Relaxed surfaces of MoCrAlO6 (P42nm)

Miller indices refer to the conventional cell with roughly a = 4.5 Å, c = 8.7 Å. A slab's termination, or an adsorbate's site, needn't be the most stable one. Unless it was free, the lattice is the bulk crystal's, which may come from another functional.

A (110) slab with OH added as an adsorbate (6 Al, 6 Cr, 1 H, 6 Mo and 37 O atoms, net moment 0.7 μB), relaxed in r2SCAN+U with the first 15 atoms held:
56
Lattice="6.4101 0 0 0 8.7216 0 0 0 24.8758" pbc="T T F"
O 6.402 0.033 6.004
O 3.193 5.793 6.705
O 3.197 2.844 6.812
Mo 6.401 0.011 7.69
Mo 3.195 4.358 7.741
O 1.198 4.407 7.818
O 5.196 4.407 7.82
O 1.339 1.39 7.904
O 5.052 1.389 7.898
O 1.221 7.198 7.875
O 5.171 7.202 7.887
Cr 6.401 2.911 8.093
Al 6.401 5.812 8.119
Cr 3.196 7.16 8.104
Al 3.195 1.596 8.235
O 3.196 0.048 9.177
O 3.198 3.018 9.273
O 3.189 5.712 9.266
O 6.405 0.038 9.873
O 6.404 2.9 9.949
O 6.397 5.756 9.927
Al 6.401 1.39 11.108
O 1.972 7.283 11.15
O 4.423 7.282 11.149
Mo 3.196 0.036 11.182
O 1.912 1.392 11.178
O 4.483 1.391 11.174
Cr 3.197 2.981 11.196
O 1.911 4.431 11.219
O 4.484 4.434 11.222
Al 3.196 5.796 11.182
Cr 6.402 7.39 11.154
Mo 6.402 4.365 11.295
O 6.404 2.878 12.393
O 6.4 8.696 12.356
O 6.4 5.823 12.452
O 3.192 2.985 13.105
O 3.186 5.75 13.1
O 3.205 0.032 13.158
Al 3.2 1.578 14.151
Al 6.392 5.825 14.253
Cr 3.202 7.169 14.29
O 1.36 1.283 14.49
O 5.038 1.298 14.518
O 1.214 4.449 14.51
O 5.166 4.446 14.491
O 1.215 7.216 14.525
O 5.179 7.22 14.519
Cr 6.382 2.927 14.566
Mo 3.178 4.369 14.629
Mo 0.004 0.008 14.856
O 3.207 2.852 15.55
O 3.199 5.804 15.668
O 0.024 2.918 16.382
O 6.407 8.698 16.526
H 5.63 2.576 16.791

A (110) slab (6 Al, 6 Cr, 6 Mo and 36 O atoms, net moment 2 μB), relaxed in r2SCAN+U with the first 15 atoms held:
54
Lattice="6.4101 0 0 0 8.7216 0 0 0 24.8758" pbc="T T F"
O 6.402 0.033 6.004
O 3.193 5.793 6.705
O 3.197 2.844 6.812
Mo 6.401 0.011 7.69
Mo 3.195 4.358 7.741
O 1.198 4.407 7.818
O 5.196 4.407 7.82
O 1.339 1.39 7.904
O 5.052 1.389 7.898
O 1.221 7.198 7.875
O 5.171 7.202 7.887
Cr 6.401 2.911 8.093
Al 6.401 5.812 8.119
Cr 3.196 7.16 8.104
Al 3.195 1.596 8.235
O 3.194 0.045 9.187
O 3.198 3.012 9.272
O 3.19 5.713 9.265
O 6.404 0.021 9.889
O 6.404 2.825 9.946
O 6.403 5.878 9.922
Al 6.399 1.361 11.129
Mo 3.19 0.02 11.169
O 1.921 1.371 11.194
O 4.475 1.365 11.192
Cr 3.201 2.972 11.186
O 1.913 4.416 11.193
O 4.487 4.421 11.191
Mo 6.404 4.356 11.19
Al 3.198 5.775 11.18
O 1.979 7.266 11.174
O 4.42 7.268 11.168
Cr 6.395 7.362 11.178
O 6.404 2.789 12.41
O 6.401 8.661 12.384
O 6.4 5.858 12.452
O 3.204 2.975 13.107
O 3.196 5.705 13.117
O 3.201 0.009 13.197
Al 3.202 1.555 14.143
Al 6.405 5.796 14.201
Cr 6.404 2.882 14.261
Cr 3.202 7.139 14.289
O 1.33 1.314 14.496
O 5.069 1.314 14.51
O 1.204 4.386 14.523
O 5.197 4.385 14.526
Mo 3.199 4.33 14.626
O 1.224 7.201 14.557
O 5.178 7.202 14.552
Mo 6.407 8.694 14.85
O 3.199 2.808 15.552
O 3.197 5.755 15.675
O 0.003 0.006 16.526

A (110) slab with O added as an adsorbate (6 Al, 6 Cr, 6 Mo and 37 O atoms, net moment 2 μB), relaxed in r2SCAN+U with the first 15 atoms held:
55
Lattice="6.4101 0 0 0 8.7216 0 0 0 24.8758" pbc="T T F"
O 6.402 0.033 6.004
O 3.193 5.793 6.705
O 3.197 2.844 6.812
Mo 6.401 0.011 7.69
Mo 3.195 4.358 7.741
O 1.198 4.407 7.818
O 5.196 4.407 7.82
O 1.339 1.39 7.904
O 5.052 1.389 7.898
O 1.221 7.198 7.875
O 5.171 7.202 7.887
Cr 6.401 2.911 8.093
Al 6.401 5.812 8.119
Cr 3.196 7.16 8.104
Al 3.195 1.596 8.235
O 3.197 0.048 9.195
O 3.198 3.016 9.274
O 3.188 5.723 9.265
O 6.404 0.042 9.893
O 6.403 2.876 9.942
O 6.398 5.73 9.907
Mo 3.197 0.038 11.17
O 1.919 1.399 11.203
O 4.476 1.397 11.203
Al 6.402 1.362 11.159
Cr 3.197 2.993 11.19
O 1.919 4.44 11.206
O 4.474 4.443 11.208
Al 3.194 5.8 11.166
O 1.987 7.29 11.207
O 4.406 7.288 11.207
Cr 6.402 7.348 11.153
Mo 6.4 4.344 11.269
O 6.405 2.904 12.362
O 6.407 0.05 12.478
O 6.397 5.788 12.464
O 3.196 3.056 13.111
O 3.185 5.704 13.129
O 3.199 0.079 13.252
Al 3.214 1.635 14.137
Al 6.387 5.809 14.229
Cr 3.212 7.171 14.266
O 1.286 1.511 14.441
O 5.109 1.51 14.447
O 1.226 7.199 14.469
O 5.163 7.207 14.462
Mo 0.022 0.002 14.571
O 1.168 4.396 14.574
Mo 3.179 4.365 14.625
O 5.21 4.39 14.575
Cr 6.387 2.927 14.863
O 3.193 2.857 15.568
O 3.19 5.8 15.666
O 6.404 0.059 16.263
O 6.396 2.831 16.396

A (110) slab with O2H added as an adsorbate (6 Al, 6 Cr, 1 H, 6 Mo and 38 O atoms, net moment 0.3 μB), relaxed in r2SCAN+U with the first 15 atoms held:
57
Lattice="6.4101 0 0 0 8.7216 0 0 0 24.8758" pbc="T T F"
O 6.402 0.033 6.004
O 3.193 5.793 6.705
O 3.197 2.844 6.812
Mo 6.401 0.011 7.69
Mo 3.195 4.358 7.741
O 1.198 4.407 7.818
O 5.196 4.407 7.82
O 1.339 1.39 7.904
O 5.052 1.389 7.898
O 1.221 7.198 7.875
O 5.171 7.202 7.887
Cr 6.401 2.911 8.093
Al 6.401 5.812 8.119
Cr 3.196 7.16 8.104
Al 3.195 1.596 8.235
O 3.197 0.048 9.177
O 3.201 3.019 9.269
O 3.19 5.714 9.264
O 6.4 0.051 9.886
O 6.393 5.739 9.915
O 6.398 2.893 9.963
Mo 3.192 0.035 11.174
O 1.914 1.403 11.181
O 4.476 1.4 11.192
Al 6.4 1.373 11.163
Cr 3.193 2.984 11.187
O 1.91 4.433 11.196
O 4.479 4.438 11.212
Mo 6.399 4.374 11.247
Al 3.19 5.802 11.176
O 1.977 7.285 11.161
O 4.411 7.285 11.174
Cr 6.401 7.388 11.167
O 6.407 0.02 12.427
O 6.408 2.906 12.433
O 6.408 5.798 12.453
O 3.175 3.017 13.099
O 3.167 5.735 13.102
O 3.179 0.041 13.178
Al 3.182 1.594 14.124
Al 6.4 5.834 14.235
Cr 3.186 7.171 14.27
O 5.033 1.337 14.446
O 1.337 1.358 14.485
Cr 6.392 2.935 14.479
O 5.173 4.454 14.493
O 1.213 7.22 14.509
O 5.166 7.218 14.485
O 1.195 4.439 14.559
Mo 3.198 4.374 14.62
Mo 6.386 0.021 14.736
O 3.226 2.856 15.537
O 3.193 5.807 15.667
O 6.378 0.016 16.422
O 6.171 2.821 16.36
O 0.915 2.899 17.101
H 0.613 2.55 17.956

A (110) slab with O2H added as an adsorbate (6 Al, 6 Cr, 1 H, 6 Mo and 38 O atoms, net moment 0.3 μB), relaxed in r2SCAN+U with the first 15 atoms held:
57
Lattice="6.4101 0 0 0 8.7216 0 0 0 24.8758" pbc="T T F"
O 6.402 0.033 6.004
O 3.193 5.793 6.705
O 3.197 2.844 6.812
Mo 6.401 0.011 7.69
Mo 3.195 4.358 7.741
O 1.198 4.407 7.818
O 5.196 4.407 7.82
O 1.339 1.39 7.904
O 5.052 1.389 7.898
O 1.221 7.198 7.875
O 5.171 7.202 7.887
Cr 6.401 2.911 8.093
Al 6.401 5.812 8.119
Cr 3.196 7.16 8.104
Al 3.195 1.596 8.235
O 3.196 0.048 9.176
O 3.198 3.019 9.27
O 3.188 5.714 9.264
O 6.406 0.054 9.884
O 6.4 5.739 9.914
O 6.405 2.896 9.961
Mo 3.196 0.035 11.176
O 1.918 1.402 11.187
O 4.479 1.399 11.183
Al 6.403 1.376 11.16
Cr 3.2 2.982 11.188
O 1.914 4.432 11.207
O 4.483 4.436 11.205
Mo 6.403 4.378 11.248
Al 3.196 5.802 11.178
O 1.981 7.285 11.168
O 4.415 7.285 11.165
Cr 6.403 7.391 11.168
O 6.403 0.022 12.424
O 6.404 2.903 12.428
O 6.399 5.801 12.451
O 3.204 3.01 13.101
O 3.194 5.736 13.1
O 3.203 0.041 13.18
Al 3.201 1.592 14.132
Al 6.402 5.836 14.237
Cr 3.202 7.171 14.272
O 1.35 1.347 14.461
O 5.049 1.346 14.478
Cr 6.402 2.944 14.47
O 1.212 4.443 14.495
O 5.187 4.442 14.505
O 1.224 7.216 14.499
O 5.176 7.218 14.499
Mo 3.195 4.371 14.616
Mo 6.407 0.021 14.742
O 3.196 2.858 15.548
O 3.195 5.8 15.667
O 0.008 0.013 16.425
O 0.011 2.873 16.35
O 0.021 4.115 16.961
H 0.099 3.861 17.895

A (110) slab with O2H added as an adsorbate (6 Al, 6 Cr, 1 H, 6 Mo and 38 O atoms, net moment 1 μB), relaxed in r2SCAN+U with the first 15 atoms held:
57
Lattice="6.4101 0 0 0 8.7216 0 0 0 24.8758" pbc="T T F"
O 6.402 0.033 6.004
O 3.193 5.793 6.705
O 3.197 2.844 6.812
Mo 6.401 0.011 7.69
Mo 3.195 4.358 7.741
O 1.198 4.407 7.818
O 5.196 4.407 7.82
O 1.339 1.39 7.904
O 5.052 1.389 7.898
O 1.221 7.198 7.875
O 5.171 7.202 7.887
Cr 6.401 2.911 8.093
Al 6.401 5.812 8.119
Cr 3.196 7.16 8.104
Al 3.195 1.596 8.235
O 3.197 0.048 9.177
O 3.198 3.019 9.269
O 3.188 5.716 9.265
O 6.405 0.052 9.898
O 6.399 5.739 9.909
O 6.405 2.891 9.962
Mo 3.198 0.033 11.179
O 1.918 1.403 11.191
O 4.479 1.402 11.187
Al 6.403 1.37 11.17
Cr 3.198 2.984 11.188
O 1.913 4.433 11.199
O 4.483 4.437 11.197
Mo 6.401 4.375 11.234
Al 3.194 5.803 11.179
O 1.983 7.288 11.18
O 4.412 7.286 11.177
Cr 6.403 7.363 11.157
O 6.404 2.903 12.425
O 6.403 0.057 12.486
O 6.398 5.783 12.455
O 3.202 3.028 13.102
O 3.192 5.73 13.101
O 3.202 0.045 13.184
Al 3.199 1.603 14.124
Al 6.403 5.807 14.24
Cr 3.199 7.167 14.262
O 1.358 1.371 14.436
O 5.04 1.372 14.448
Cr 6.404 2.916 14.424
O 1.213 4.435 14.525
O 5.186 4.434 14.527
O 1.219 7.208 14.467
O 5.178 7.208 14.467
Mo 6.403 0.01 14.56
Mo 3.198 4.369 14.627
O 3.198 2.852 15.554
O 3.194 5.81 15.66
O 0.003 0.101 16.309
O 6.408 3.173 16.483
H 0.01 1.29 16.967
O 0.011 2.264 17.425

A (110) slab with O2H added as an adsorbate (6 Al, 6 Cr, 1 H, 6 Mo and 38 O atoms, net moment 1 μB), relaxed in r2SCAN+U with the first 15 atoms held:
57
Lattice="6.4101 0 0 0 8.7216 0 0 0 24.8758" pbc="T T F"
O 6.402 0.033 6.004
O 3.193 5.793 6.705
O 3.197 2.844 6.812
Mo 6.401 0.011 7.69
Mo 3.195 4.358 7.741
O 1.198 4.407 7.818
O 5.196 4.407 7.82
O 1.339 1.39 7.904
O 5.052 1.389 7.898
O 1.221 7.198 7.875
O 5.171 7.202 7.887
Cr 6.401 2.911 8.093
Al 6.401 5.812 8.119
Cr 3.196 7.16 8.104
Al 3.195 1.596 8.235
O 3.196 0.048 9.179
O 3.198 3.018 9.27
O 3.188 5.717 9.266
O 6.405 0.048 9.896
O 6.399 5.738 9.911
O 6.406 2.889 9.953
Al 6.403 1.381 11.142
Cr 6.403 7.344 11.135
Mo 3.198 0.032 11.18
O 1.914 1.399 11.19
O 4.483 1.397 11.186
Cr 3.198 2.983 11.192
O 1.913 4.431 11.208
O 4.483 4.434 11.206
Al 3.196 5.799 11.178
O 1.982 7.29 11.18
O 4.413 7.288 11.178
Mo 6.402 4.358 11.265
O 6.404 2.896 12.413
O 6.397 5.795 12.448
O 6.403 0.065 12.491
O 3.202 3.02 13.107
O 3.192 5.736 13.097
O 3.202 0.054 13.184
Al 3.199 1.606 14.142
Al 6.4 5.8 14.234
Cr 3.199 7.172 14.259
O 1.215 7.21 14.441
O 5.179 7.211 14.441
Mo 6.404 0.003 14.481
O 1.357 1.353 14.459
O 5.043 1.355 14.469
Cr 6.403 2.919 14.528
O 1.219 4.45 14.522
O 5.178 4.447 14.525
Mo 3.197 4.379 14.626
O 3.197 2.864 15.555
O 3.194 5.825 15.656
O 0.002 0.035 16.307
O 6.406 3.161 16.451
H 0.008 0.939 16.836
O 0.014 2.251 17.365

A (110) slab with O2H added as an adsorbate (6 Al, 6 Cr, 1 H, 6 Mo and 38 O atoms, net moment 1 μB), relaxed in r2SCAN+U with the first 15 atoms held:
57
Lattice="6.4101 0 0 0 8.7216 0 0 0 24.8758" pbc="T T F"
O 6.402 0.033 6.004
O 3.193 5.793 6.705
O 3.197 2.844 6.812
Mo 6.401 0.011 7.69
Mo 3.195 4.358 7.741
O 1.198 4.407 7.818
O 5.196 4.407 7.82
O 1.339 1.39 7.904
O 5.052 1.389 7.898
O 1.221 7.198 7.875
O 5.171 7.202 7.887
Cr 6.401 2.911 8.093
Al 6.401 5.812 8.119
Cr 3.196 7.16 8.104
Al 3.195 1.596 8.235
O 3.196 0.048 9.177
O 3.198 3.019 9.269
O 3.188 5.716 9.265
O 6.406 0.052 9.896
O 6.4 5.737 9.91
O 6.405 2.89 9.961
Cr 6.403 7.358 11.148
Mo 3.198 0.033 11.177
O 1.917 1.402 11.191
O 4.481 1.401 11.186
Al 6.404 1.372 11.165
Cr 3.198 2.983 11.188
O 1.913 4.431 11.201
O 4.483 4.435 11.198
Mo 6.401 4.367 11.244
Al 3.195 5.801 11.177
O 1.983 7.289 11.178
O 4.412 7.287 11.175
O 6.404 2.906 12.432
O 6.397 5.789 12.448
O 6.403 0.058 12.485
O 3.204 3.027 13.101
O 3.193 5.731 13.096
O 3.203 0.049 13.182
Al 3.199 1.605 14.126
Al 6.403 5.804 14.231
Cr 3.2 7.169 14.256
O 1.356 1.369 14.438
Mo 6.404 0.003 14.537
O 5.042 1.369 14.451
Cr 6.404 2.913 14.474
O 1.216 4.442 14.518
O 5.184 4.44 14.522
O 1.22 7.207 14.453
O 5.178 7.207 14.454
Mo 3.199 4.373 14.623
O 3.199 2.858 15.552
O 3.194 5.816 15.655
O 0.005 0.08 16.299
O 0 3.128 16.425
H 0.011 1.204 16.911
O 0.012 2.227 17.37
